Relaxed structures: Rb2PdSSe

Films of Rb2PdSSe with (100) faces were cut to different thicknesses. Each has the bulk's composition, and bare surfaces. Indices refer to the conventional cell of the ordered crystal (Cmc21). The in-plane lattice was held at the bulk's, and all atoms relaxed.

Rb2PdSSe (Cmc21), relaxed in PBEsol:
{"group": "Cmc2_1", "cell": {"a": 3.72, "b": 12.197, "c": 12.346}, "sites": [["Pd", "4a", 0, 0.3771, 0.1417], ["Rb", "4a", 0, 0.0744, 0], ["Rb", "4a", 0, 0.3303, 0.7916], ["S", "4a", 0, 0.051, 0.7385], ["Se", "4a", 0, 0.2003, 0.5352]]}

Rb2PdSSe (Cmc21), relaxed in r2SCAN+D3(BJ)-ATM:
{"group": "Cmc2_1", "cell": {"a": 3.718, "b": 12.28, "c": 12.429}, "sites": [["Pd", "4a", 0, 0.3766, 0.1415], ["Rb", "4a", 0, 0.0724, 0.9998], ["Rb", "4a", 0, 0.3279, 0.7921], ["S", "4a", 0, 0.0494, 0.7395], ["Se", "4a", 0, 0.2023, 0.5341]]}

The (100) surface of Rb2PdSSe (Cmc21), 3.7 Å film, relaxed in HSE06:
20
Lattice="12.4031 0 0 0 12.5544 0 0 0 14.8602" pbc="T T F"
Rb 6.591 5.997 6.127
Rb 5.812 12.274 6.127
Rb 0.913 2.468 6.216
Rb 11.49 8.746 6.216
Se 9.41 0.666 6.589
Se 2.993 6.943 6.589
S 4.102 2.444 6.976
S 8.301 8.721 6.976
Pd 3.433 4.658 7.319
Pd 8.971 10.935 7.319
Pd 9.634 4.658 7.541
Pd 2.769 10.935 7.541
S 10.304 2.444 7.884
S 2.099 8.721 7.884
Se 3.208 0.666 8.272
Se 9.195 6.943 8.272
Rb 7.114 2.468 8.644
Rb 5.289 8.746 8.644
Rb 0.389 5.997 8.733
Rb 12.014 12.274 8.733

The (100) surface of Rb2PdSSe (Cmc21), 3.7 Å film, relaxed in PBEsol:
20
Lattice="12.1973 0 0 0 12.3456 0 0 0 14.8602" pbc="T T F"
Rb 6.39 5.869 6.148
Rb 5.808 12.042 6.148
Rb 1.137 2.395 6.192
Rb 11.061 8.567 6.192
Se 9.384 0.558 6.567
Se 2.813 6.73 6.567
S 4.264 2.528 7.12
S 7.933 8.701 7.12
Pd 3.456 4.614 7.397
Pd 8.742 10.787 7.397
Pd 9.554 4.614 7.463
Pd 2.643 10.787 7.463
S 10.363 2.528 7.74
S 1.834 8.701 7.74
Se 3.286 0.558 8.294
Se 8.912 6.73 8.294
Rb 7.235 2.395 8.668
Rb 0.291 5.869 8.712
Rb 4.962 8.567 8.668
Rb 11.906 12.042 8.712

The (100) surface of Rb2PdSSe (Cmc21), 3.7 Å film, relaxed in r2SCAN:
20
Lattice="12.3661 0 0 0 12.5281 0 0 0 14.8602" pbc="T T F"
Rb 6.417 5.946 6.117
Rb 5.949 12.21 6.117
Rb 1.135 2.421 6.188
Rb 11.231 8.685 6.188
Se 9.568 0.556 6.608
Se 2.798 6.82 6.608
S 4.319 2.591 7.073
S 8.047 8.855 7.073
Pd 3.483 4.685 7.42
Pd 9.666 4.685 7.44
Pd 2.7 10.949 7.44
Pd 8.883 10.949 7.42
S 10.502 2.591 7.787
S 1.864 8.855 7.787
Se 3.385 0.556 8.252
Se 8.981 6.82 8.252
Rb 7.319 2.421 8.672
Rb 0.234 5.946 8.743
Rb 5.048 8.685 8.672
Rb 12.132 12.21 8.743

The (100) surface of Rb2PdSSe (Cmc21), 3.7 Å film, relaxed in r2SCAN+D3(BJ)-ATM:
20
Lattice="12.2828 0 0 0 12.4277 0 0 0 14.8602" pbc="T T F"
Rb 6.354 5.833 6.082
Rb 5.929 12.047 6.082
Rb 1.089 2.324 6.202
Rb 11.194 8.537 6.202
Se 9.601 0.609 6.593
Se 2.681 6.823 6.593
S 4.286 2.611 7.006
S 7.996 8.825 7.006
Pd 3.42 4.692 7.372
Pd 8.863 10.906 7.372
Pd 9.561 4.692 7.488
Pd 2.722 10.906 7.488
S 10.428 2.611 7.855
S 1.855 8.825 7.855
Se 3.46 0.609 8.267
Se 8.823 6.823 8.267
Rb 7.23 2.324 8.658
Rb 5.053 8.537 8.658
Rb 0.213 5.833 8.779
Rb 12.07 12.047 8.779

The (100) surface of Rb2PdSSe (Cmc21), 7.4 Å film, relaxed in HSE06:
40
Lattice="12.4031 0 0 0 12.5544 0 0 0 18.5806" pbc="T T F"
Rb 7.173 6.18 6.033
Rb 5.23 12.457 6.033
Rb 1.895 2.618 6.234
Rb 10.508 8.895 6.234
Se 3.939 5.386 6.372
Se 8.465 11.664 6.372
S 5.192 3.554 6.611
S 7.212 9.831 6.611
Pd 10.697 4.529 6.971
Pd 1.706 10.806 6.971
Rb 0.94 6.226 8.063
Rb 11.463 12.503 8.063
Rb 8.222 2.594 8.218
Se 9.657 6.232 8.249
Rb 4.181 8.872 8.218
Se 2.746 12.509 8.249
S 11.892 3.132 8.283
S 0.511 9.409 8.283
Pd 4.586 4.569 8.703
Pd 7.818 10.846 8.703
Pd 10.787 4.569 9.878
Pd 1.616 10.846 9.878
S 5.691 3.132 10.298
Se 3.455 6.232 10.332
S 6.712 9.409 10.298
Se 8.948 12.509 10.332
Rb 2.02 2.594 10.363
Rb 10.383 8.872 10.363
Rb 7.142 6.226 10.517
Rb 5.262 12.503 10.517
Pd 4.495 4.529 11.61
Pd 7.908 10.806 11.61
S 11.393 3.554 11.969
S 1.01 9.831 11.969
Se 10.14 5.386 12.208
Se 2.263 11.664 12.208
Rb 8.096 2.618 12.347
Rb 4.307 8.895 12.347
Rb 0.972 6.18 12.548
Rb 11.431 12.457 12.548

The (100) surface of Rb2PdSSe (Cmc21), 7.4 Å film, relaxed in PBEsol:
40
Lattice="12.1973 0 0 0 12.3456 0 0 0 18.5806" pbc="T T F"
Rb 7.074 6.032 6.035
Rb 5.123 12.205 6.035
Rb 1.832 2.591 6.229
Rb 10.365 8.764 6.229
Se 3.855 5.334 6.403
Se 8.343 11.507 6.403
S 5.081 3.463 6.64
S 7.116 9.636 6.64
Pd 10.472 4.472 7.057
Pd 1.725 10.645 7.057
Rb 0.922 6.084 8.065
Rb 11.276 12.257 8.065
Rb 8.033 2.547 8.202
Rb 4.164 8.719 8.202
Se 2.717 0.032 8.28
S 11.659 3.042 8.292
Se 9.48 6.205 8.28
S 0.538 9.215 8.292
Pd 4.488 4.502 8.695
Pd 7.709 10.675 8.695
Pd 10.587 4.502 9.886
Pd 1.611 10.675 9.886
Se 8.816 0.032 10.301
S 5.56 3.042 10.289
Se 3.381 6.205 10.301
S 6.637 9.215 10.289
Rb 1.935 2.547 10.378
Rb 10.263 8.719 10.378
Rb 7.02 6.084 10.516
Rb 5.177 12.257 10.516
Pd 4.373 4.472 11.524
Pd 7.824 10.645 11.524
S 11.18 3.463 11.94
S 1.017 9.636 11.94
Se 9.953 5.334 12.178
Se 2.244 11.507 12.178
Rb 7.931 2.591 12.351
Rb 4.266 8.764 12.351
Rb 0.975 6.032 12.545
Rb 11.222 12.205 12.545

The (100) surface of Rb2PdSSe (Cmc21), 7.4 Å film, relaxed in r2SCAN:
40
Lattice="12.3661 0 0 0 12.5281 0 0 0 18.5806" pbc="T T F"
Rb 7.136 6.199 6.019
Rb 5.23 12.463 6.019
Rb 1.881 2.62 6.207
Rb 10.486 8.884 6.207
Se 3.905 5.399 6.359
Se 8.461 11.663 6.359
S 5.168 3.547 6.583
S 7.198 9.811 6.583
Pd 10.648 4.513 7.018
Pd 1.718 10.777 7.018
Rb 0.935 6.171 8.059
Rb 11.431 12.435 8.059
Rb 8.177 2.579 8.191
Se 9.617 6.25 8.244
Rb 4.189 8.843 8.191
Se 2.749 12.514 8.244
S 11.832 3.087 8.288
S 0.534 9.351 8.288
Pd 4.559 4.56 8.689
Pd 7.807 10.824 8.689
Pd 10.742 4.56 9.891
Pd 1.624 10.824 9.891
S 5.649 3.087 10.293
Se 3.434 6.25 10.336
S 6.717 9.351 10.293
Se 8.932 12.514 10.336
Rb 1.994 2.579 10.389
Rb 10.372 8.843 10.389
Rb 7.118 6.171 10.521
Rb 5.248 12.435 10.521
Pd 4.465 4.513 11.562
Pd 7.901 10.777 11.562
S 11.351 3.547 11.997
S 1.015 9.811 11.997
Se 10.088 5.399 12.221
Se 2.278 11.663 12.221
Rb 8.064 2.62 12.374
Rb 4.303 8.884 12.374
Rb 0.953 6.199 12.562
Rb 11.413 12.463 12.562

The (100) surface of Rb2PdSSe (Cmc21), 7.4 Å film, relaxed in r2SCAN+D3(BJ)-ATM:
40
Lattice="12.2828 0 0 0 12.4277 0 0 0 18.5806" pbc="T T F"
Rb 7.085 6.178 6.026
Rb 5.197 12.392 6.026
Rb 1.846 2.599 6.204
Rb 10.437 8.813 6.204
Se 3.863 5.375 6.356
Se 8.419 11.588 6.356
S 5.128 3.524 6.575
S 7.154 9.738 6.575
Pd 10.57 4.462 7.02
Pd 1.712 10.675 7.02
Rb 0.93 6.105 8.073
Rb 11.353 12.319 8.073
Rb 8.113 2.543 8.178
Se 9.552 6.207 8.243
Rb 4.17 8.757 8.178
Se 2.731 12.421 8.243
S 11.744 3.045 8.31
S 0.539 9.259 8.31
Pd 4.518 4.527 8.683
Pd 7.764 10.741 8.683
Pd 10.66 4.527 9.897
Pd 1.623 10.741 9.897
S 5.603 3.045 10.271
Se 3.41 6.207 10.337
S 6.68 9.259 10.271
Se 8.873 12.421 10.337
Rb 1.971 2.543 10.403
Rb 10.311 8.757 10.403
Rb 7.071 6.105 10.508
Rb 5.212 12.319 10.508
Pd 4.429 4.462 11.561
Pd 7.854 10.675 11.561
S 11.27 3.524 12.006
S 1.013 9.738 12.006
Se 10.005 5.375 12.224
Se 2.278 11.588 12.224
Rb 7.988 2.599 12.377
Rb 4.295 8.813 12.377
Rb 0.944 6.178 12.555
Rb 11.339 12.392 12.555
